Relaxed structures: CrNb on amorphous SiO2

The learned potential PET-MAD made the oxide and the electrode by melting and quenching. DFT then relaxed the atoms toward forces of 0.1 eV/Å.

A periodic stack of oxide and electrode (Cr41Nb40O68Si34), relaxed in r2SCAN:
183
Lattice="10.5 0 0 0 10.5 0 0 0 24.9552" pbc="T T T"
Si 6.524 5.278 0.26
O 9.134 3.151 0.53
Si 3.841 6.397 0.487
O 5.369 10.097 0.721
Si 4.036 0.559 0.8
O 3.024 5.011 0.795
O 7.979 10.118 0.823
O 5.362 6.148 0.907
Si 0.33 7.519 0.871
O 9.213 7.572 0.937
O 0.681 5.943 0.99
O 2.77 10.103 1.078
O 7.751 5.29 1.32
O 1.016 3.272 1.441
O 3.338 7.551 1.479
Si 1.628 4.785 1.592
Si 10.02 2.683 1.813
O 4.013 1.725 1.923
Si 8.383 6.626 1.944
O 9.858 1.046 2.032
O 1.028 8.415 2.051
Si 2.606 8.851 2.079
Si 8.389 0.322 2.225
O 7.407 1.573 2.505
O 7.186 7.49 2.575
O 5.662 3.509 3.026
O 9.455 6.281 3.096
O 9.533 3.364 3.188
O 1.778 5.008 3.2
Si 4.414 2.448 3.309
O 3.318 9.346 3.46
O 8.132 9.76 3.462
Si 6.683 2.389 3.684
Si 7.263 8.426 3.874
O 5.399 1.481 4.23
O 3.217 3.07 4.169
O 5.737 8.56 4.357
Si 2.023 4.103 4.519
Si 9.517 6.518 4.673
Si 4.12 8.675 4.731
O 7.703 2.869 4.829
Si 9.502 3.343 4.849
O 3.229 7.298 4.875
O 0.762 3.197 5.004
O 8.219 7.555 4.994
O 0.442 7.145 5.116
O 9.314 5.011 5.269
O 2.258 5.165 5.75
Si 1.973 6.877 5.842
O 4.103 9.338 6.183
Nb 8.17 2.058 6.833
Nb 0.174 2.514 7.202
Cr 9.411 4.628 7.316
Nb 7.902 7.414 7.317
Cr 0.182 7.207 7.534
Nb 5.111 8.547 7.776
Nb 1.814 5.432 8.015
Nb 5.942 1.588 8.18
Nb 7.1 4.418 8.278
Nb 10.292 0.035 8.407
Nb 2.522 2.018 8.506
Nb 2.008 8.629 8.655
Nb 7.489 9.917 8.653
Cr 9.536 5.704 9.051
Cr 9.431 8.211 9.11
Nb 4.165 4.57 9.239
Cr 0.658 3.917 9.482
Cr 4.481 10.007 9.508
Nb 8.693 2.607 9.565
Nb 6.622 6.669 9.592
Cr 3.807 7.095 9.562
Cr 4.473 2.017 9.841
Cr 2.377 0.313 10.204
Cr 8.681 0.028 10.724
Cr 6.538 1.009 10.732
Cr 6.322 3.55 10.66
Nb 0.658 6.819 10.682
Cr 0.443 9.48 10.841
Nb 0.379 1.62 10.86
Cr 2.63 5.581 11.133
Nb 8.252 5.163 11.243
Nb 5.739 8.716 11.175
Nb 2.856 2.885 11.455
Nb 8.653 8.179 11.6
Nb 2.946 8.545 11.592
Cr 4.387 0.522 11.817
Nb 5.044 5.442 11.773
Nb 0.354 4.245 12.098
Nb 8.481 2.355 12.518
Cr 5.526 2.632 12.51
Cr 2.136 0.132 12.788
Cr 9.851 10.498 12.85
Cr 0.551 8.448 13.054
Nb 7.117 10.39 13.051
Cr 1.677 6.452 13.269
Cr 7.154 4.392 13.408
Nb 6.58 7.343 13.425
Cr 2.875 4.384 13.505
Cr 3.934 7.024 13.472
Nb 9.484 6.133 13.607
Nb 0.946 2.119 13.849
Cr 3.777 2.03 13.924
Nb 4.63 9.837 14.079
Cr 8.875 8.695 14.324
Cr 6.441 1.889 14.641
Cr 8.999 3.663 14.733
Cr 2.52 8.566 14.724
Nb 5.212 4.599 14.789
Cr 0.816 4.55 14.875
Cr 0.494 10.026 14.977
Nb 8.771 0.942 15.19
Cr 2.649 0.624 15.537
Cr 2.856 5.937 15.471
Cr 4.864 7.456 15.559
Cr 6.777 9.281 15.559
Nb 7.527 6.41 15.706
Nb 0.417 7.25 15.658
Cr 2.773 3.294 15.86
Cr 4.731 1.78 16.204
Nb 7.159 3.231 16.355
Nb 0.337 2.117 16.583
Nb 9.503 5.1 16.733
Nb 8.969 9.025 16.741
Cr 4.206 9.649 16.697
Cr 1.373 9.766 16.861
Cr 6.289 0.386 17.001
Cr 1.5 4.715 16.97
Nb 4.418 5.18 17.133
Nb 2.729 7.682 17.386
Cr 2.512 1.841 17.466
Nb 5.908 7.935 17.741
O 7.218 0.646 18.936
O 9.444 1.956 19.383
O 6.098 6.736 19.376
Si 6.515 9.664 19.506
O 1.878 2.061 19.567
O 4.505 2.679 19.945
Si 7.945 1.658 19.993
O 7.099 3.037 20.108
O 1.47 5.934 20.136
Si 0.32 2.168 20.203
O 7.715 9.049 20.633
Si 3.116 2.316 20.669
O 0.182 3.667 20.834
Si 5.69 3.348 20.858
Si 6.26 6.32 20.911
O 5.716 10.278 20.892
O 5.436 4.913 21.051
Si 1.403 4.656 21.22
O 0.378 0.987 21.275
O 2.658 3.665 21.45
O 7.784 5.956 21.418
Si 1.616 6.972 21.433
O 3.109 7.528 21.417
O 7.968 0.97 21.478
O 3.278 1.061 21.632
O 0.614 8.194 21.72
Si 7.106 10.073 21.765
O 5.591 7.406 21.959
O 5.539 2.665 22.333
O 1.365 5.705 22.476
Si 4.168 7.813 22.609
Si 0.241 0.78 22.863
Si 8.38 6.047 22.927
O 3.944 9.368 23.031
Si 3.212 0.312 23.054
O 7.882 3.164 23.131
O 9.008 7.511 23.086
Si 10.275 8.467 23.097
O 9.762 10.013 23.143
O 6.9 9.705 23.337
O 1.644 0.24 23.426
O 10.345 2.237 23.45
O 9.504 4.94 23.429
Si 6.42 2.784 23.677
Si 9.28 3.385 23.889
O 7.092 5.989 23.892
O 3.808 6.882 23.894
O 3.863 1.187 24.263
O 0.727 8.115 24.371
O 6.619 1.458 24.514
O 5.91 3.861 24.762
Si 6.72 10.399 24.803

A periodic stack of oxide and electrode (Cr41Nb40O68Si34), relaxed in r2SCAN:
183
Lattice="10.5 0 0 0 10.5 0 0 0 27.0793" pbc="T T T"
O 7.379 7.388 0.209
O 2.581 7.156 0.42
O 6.043 5.03 0.501
Si 3.836 8.137 0.704
Si 5.79 3.513 1.014
O 9.892 3.569 1.107
Si 0.748 4.45 1.238
Si 6.443 6.463 1.156
O 7.244 2.851 1.25
O 5.068 7.297 1.34
O 8.109 9.661 1.338
O 2.088 3.616 1.582
O 3.499 9.285 1.77
Si 8.691 2.913 1.971
O 3.109 1.339 2.195
O 9.162 1.41 2.29
O 4.733 3.509 2.261
O 0.486 5.539 2.407
Si 3.219 2.921 2.492
O 7.277 6.121 2.52
Si 8.589 10.448 2.642
Si 3.168 10.381 2.884
O 8.429 3.788 3.31
O 9.742 9.541 3.277
O 1.8 9.96 3.603
O 7.398 0.157 3.735
Si 7.918 5.259 3.748
Si 0.339 6.048 3.931
O 2.896 3.213 4.046
O 0.82 7.574 4.012
O 4.31 10.482 4.031
Si 0.534 9.137 4.136
O 9.257 5.969 4.356
O 5.246 7.272 4.561
O 6.709 5.042 4.832
O 1.375 5.231 4.874
O 0.647 1.558 5.168
Si 2.616 4.267 5.237
Si 7.283 0.049 5.345
Si 5.408 5.841 5.356
O 4.034 5.029 5.506
Si 4.396 0.155 5.632
O 7.057 8.967 5.705
O 0.194 9.518 5.681
O 5.912 0.791 5.905
Si 5.671 8.152 5.904
O 8.64 0.675 6.003
Si 10.249 0.514 6.102
O 3.147 0.97 6.219
O 4.466 9.16 6.282
Si 1.767 1.804 6.376
O 2.158 3.361 6.513
O 5.818 6.711 6.753
O 0.645 1.066 7.424
Cr 6.093 0.226 8.515
Nb 9.158 6.331 9.033
Nb 6.215 6.65 8.967
Nb 8.479 2.882 9.33
Cr 8.738 9.073 9.306
Nb 0.09 0.65 9.616
Nb 5.696 2.902 9.55
Nb 1.433 5.949 9.635
Nb 3.947 8.255 9.904
Cr 6.485 8.889 9.859
Cr 4.694 0.329 10.092
Cr 7.284 0.896 10.211
Nb 3.927 5.246 10.205
Nb 1.056 3.311 10.317
Nb 0.633 8.475 10.255
Cr 2.229 0.32 10.473
Cr 6.921 4.957 10.649
Cr 9.325 4.608 10.73
Cr 3.473 2.398 10.759
Cr 8.645 9.824 11.244
Nb 8.336 7.319 11.324
Cr 9.35 1.773 11.628
Cr 0.282 6.151 11.681
Cr 5.518 1.673 11.91
Cr 7.4 3.104 11.912
Cr 6.109 9.599 11.877
Cr 5.104 4.271 12.005
Nb 5.496 7.118 12.047
Cr 2.28 4.259 12.195
Cr 1.389 1.637 12.258
Nb 2.588 7.036 12.284
Nb 3.441 9.891 12.376
Nb 0.295 9.682 12.738
Cr 7.761 0.855 12.947
Nb 10.25 3.829 13.008
Cr 3.617 2.334 13.161
Nb 7.885 5.336 13.411
Nb 10.142 7.076 13.845
Nb 7.719 8.69 13.833
Nb 5.54 0.486 14.21
Cr 5.795 3.393 14.197
Nb 3.753 5.075 14.201
Cr 4.455 8.39 14.18
Cr 7.886 2.661 14.351
Cr 1.464 5.549 14.445
Nb 9.945 1.313 14.467
Cr 1.737 2.905 14.503
Cr 2.123 8.184 14.7
Nb 2.081 0.317 14.798
Nb 6.037 6.398 15.002
Cr 3.897 2.428 15.471
Cr 9.954 4.308 15.46
Cr 7.733 0.375 15.835
Nb 9.918 9.249 15.753
Cr 8.526 6.617 15.908
Cr 7.424 4.356 15.979
Cr 6.158 2.13 16.25
Cr 0.582 6.695 16.341
Nb 3.575 6.86 16.485
Cr 4.973 4.355 16.553
Nb 4.471 10.143 16.563
Nb 2.111 4.266 16.724
Nb 6.806 8.668 16.654
Cr 8.563 2.385 16.889
Cr 2.634 1.355 17.05
Nb 0.346 1.751 17.218
Nb 1.742 9.15 17.564
Nb 9.644 4.656 17.78
Cr 8.773 10.379 17.824
Nb 6.521 6.126 17.867
Cr 4.346 2.47 18.024
Nb 9.282 7.649 18.042
Cr 6.571 0.82 18.164
Nb 6.828 3.431 18.512
Nb 1.61 6.365 18.57
Cr 3.874 7.976 18.73
Nb 4.21 5.14 18.936
Cr 6.001 9.329 18.861
Nb 2.328 3.06 19.148
Nb 4.159 0.192 19.305
Si 10.477 9.622 19.394
O 10.05 6.127 19.455
Nb 2.533 8.456 20.46
Si 10.477 6.047 21.02
O 1.56 2.142 21.131
O 1.281 6.962 21.14
O 10.378 9.576 21.113
O 0.498 4.515 21.204
O 3.144 10.388 21.207
O 9.616 2.467 22.022
Si 0.543 3.143 21.98
O 9.197 6.273 21.984
Si 2.353 0.982 22.051
O 7.06 2.246 22.466
Si 10.354 9.924 22.667
O 6.845 7.246 22.755
O 3.982 7.269 22.8
O 3.347 1.937 22.913
O 1.187 0.333 22.985
Si 8.546 1.728 22.965
O 8.967 0.196 23.072
Si 8.081 6.251 23.143
O 3.494 4.623 23.224
O 7.419 4.797 23.378
O 1.2 3.336 23.459
Si 5.465 7.55 23.528
Si 2.798 3.24 23.723
O 10.384 8.667 23.679
Si 7.051 3.284 23.765
Si 3.67 6.066 23.923
O 5.534 9.032 24.142
O 8.377 2.526 24.411
O 8.794 6.759 24.513
O 5.71 3.157 24.62
O 5.132 6.358 24.642
O 2.464 6.269 24.959
Si 9.745 7.986 24.995
O 4.663 0.728 25.24
O 3.202 2.957 25.261
Si 4.671 2.309 25.526
Si 5.194 9.747 25.552
O 8.886 9.019 25.899
O 0.434 7.511 25.967
Si 1.646 6.531 26.33
O 4.12 8.845 26.353
O 6.5 9.832 26.478
O 1.018 5.161 26.899
Si 7.736 8.958 27.025
O 5.044 2.559 27.05

A periodic stack of oxide and electrode (Cr41Nb40O68Si34), relaxed in r2SCAN:
183
Lattice="10.5 0 0 0 10.5 0 0 0 27.4325" pbc="T T T"
O 4.853 2.052 0.166
Si 9.264 7.989 1.056
O 7.812 8.709 1.132
O 2.853 0.777 1.22
Si 6.39 9.475 1.27
O 6.467 0.596 1.603
Si 5.596 1.974 1.602
O 9.515 6.471 1.615
O 6.222 3.464 2.016
O 10.219 8.719 2.132
O 0.676 0.439 2.501
O 1.664 6.376 2.54
O 5.601 8.764 2.469
Si 2.154 1.061 2.652
O 4.481 2.171 2.838
Si 0.074 6.095 2.811
O 3.857 4.825 2.863
O 10.436 4.512 2.991
O 1.714 2.577 3.078
Si 5.002 3.723 3.136
Si 10.264 9.867 3.24
Si 2.907 5.993 3.529
O 8.751 10.418 3.509
O 3.847 7.288 3.704
O 2.953 0.213 3.799
Si 0.399 3.216 3.816
O 9.504 2.372 3.852
Si 5.235 8.078 3.863
O 10.183 6.844 4.214
O 6.414 7.023 4.346
Si 8.628 1.196 4.494
O 5.57 4 4.621
O 7.042 1.469 4.691
O 0.325 9.576 4.746
O 2.3 5.569 4.97
O 5.155 9.187 5.014
O 0.836 3.524 5.333
Si 3.101 0.519 5.383
O 4.368 1.571 5.561
O 1.635 1.071 5.829
Si 10.037 6.991 5.809
O 9.358 0.867 5.941
Si 5.956 1.414 5.887
Si 6.952 6.9 5.864
Si 0.361 0.024 6.143
O 8.475 7.393 6.062
Si 5.689 4.214 6.218
Si 1.508 4.748 6.212
O 6.826 5.371 6.439
O 10.421 5.524 6.498
O 3.403 9.853 6.493
Si 5.003 9.233 6.721
O 6.124 0.081 6.792
O 6.311 2.762 6.795
O 5.988 7.77 6.847
O 0.503 7.873 6.764
O 4.337 4.378 7.015
Nb 9.375 1.042 8.275
Cr 0.719 6.617 8.285
Nb 0.995 9.201 8.447
Nb 9.819 4.205 8.451
Nb 2.907 5.027 8.52
Nb 4.125 2.631 8.589
Cr 6.317 0.021 8.906
Nb 1.372 2.28 8.941
Nb 7.148 2.926 9.046
Cr 7.203 5.667 8.98
Nb 5.255 7.646 9.001
Nb 8.314 8.904 9.002
Cr 3.868 9.755 9.043
Cr 9.638 6.82 9.669
Cr 2.872 7.218 9.656
Cr 7.935 0.767 10.322
Cr 0.092 0.18 10.369
Cr 2.443 0.61 10.376
Cr 5.746 4.711 10.383
Cr 9.616 2.604 10.498
Cr 8.47 4.755 10.572
Nb 0.868 4.913 10.648
Nb 5.158 1.346 10.691
Cr 3.158 3.311 10.696
Cr 7.381 7.07 10.676
Cr 6.077 9.237 10.751
Nb 0.981 7.904 11.091
Cr 3.573 9.045 11.064
Cr 3.036 5.773 11.509
Cr 1.108 2.186 11.702
Cr 7.395 2.929 11.673
Nb 8.973 9.164 11.722
Nb 5.086 6.913 11.93
Cr 9.362 6.516 12.118
Cr 9.45 1.338 12.384
Nb 6.937 0.436 12.733
Cr 7.271 5.388 12.653
Nb 3.31 1.45 12.85
Nb 5.042 3.901 12.846
Cr 2.236 3.984 12.934
Nb 9.915 4.035 12.925
Nb 1.296 10.065 13.038
Cr 7.34 8.088 13.23
Cr 1.056 6.208 13.315
Cr 2.764 7.818 13.375
Nb 4.726 9.368 13.414
Cr 3.406 5.764 14.236
Nb 10.013 8.222 14.168
Nb 7.832 3.089 14.295
Cr 8.613 5.889 14.325
Nb 0.813 1.995 14.451
Nb 5.562 1.65 14.669
Nb 5.887 6.553 14.675
Nb 8.784 0.255 14.85
Cr 3.313 3.194 14.996
Cr 1.348 4.745 15.192
Nb 3.232 0.236 15.672
Nb 1.742 7.559 15.73
Cr 5.435 4.247 15.751
Nb 6.275 9.74 15.769
Cr 9.795 3.701 16.019
Cr 7.904 7.841 16.019
Cr 4.096 8.136 16.043
Cr 0.768 10.371 15.984
Cr 9.896 6.186 16.118
Cr 7.617 5.062 16.566
Cr 7.311 2.226 16.684
Nb 3.559 5.427 16.863
Cr 9.939 1.212 17.012
Nb 1.732 2.878 16.954
Nb 4.692 2.227 17.214
Nb 10.046 8.857 17.411
Nb 6.003 7.188 17.469
Cr 4.456 9.624 17.587
Nb 0.877 5.703 17.756
Cr 8.58 6.618 17.842
Nb 7.835 0.05 18.008
Nb 8.987 3.415 18.12
Nb 2.35 8.717 18.115
Nb 6.07 4.312 18.249
Nb 1.568 0.663 18.392
Si 0.218 9.232 20.004
O 7.622 10.439 19.999
O 0.644 0.398 20.493
O 1.691 8.591 20.638
O 6.964 7.991 20.764
O 9.517 8.896 21.102
Si 7.929 9.318 21.094
O 2.754 6.34 21.324
O 4.335 8.366 21.339
O 5.334 5.902 21.429
Si 5.705 7.499 21.649
Si 2.771 7.938 21.636
O 1.136 2.625 21.783
Si 0.683 1.074 21.966
O 3.381 3.977 22.081
Si 3.901 5.498 22.115
O 7.534 9.74 22.635
Si 1.955 3.608 22.783
O 9.846 0.902 22.931
O 1.6 0.269 23.093
O 1.077 4.926 23.229
O 6.1 7.688 23.214
O 2.496 8.105 23.238
O 3.989 6.022 23.66
Si 6.918 8.917 23.887
Si 0.304 0.257 24.139
O 2.298 2.836 24.156
Si 3.157 7.196 24.433
Si 0.772 5.503 24.746
O 10.453 9.304 24.734
O 10.035 6.567 24.784
O 5.888 9.8 24.786
O 8.057 8.313 24.869
O 0.442 1.376 25.321
O 2.025 6.396 25.275
Si 9.583 8.049 25.326
Si 1.384 2.704 25.488
O 3.993 8.114 25.465
O 0.591 4.136 25.646
Si 4.783 9.457 25.932
O 3.706 0.161 26.17
O 2.382 2.441 26.718
O 9.725 8.068 26.941
Si 3.432 1.343 27.256
O 5.56 9.24 27.336
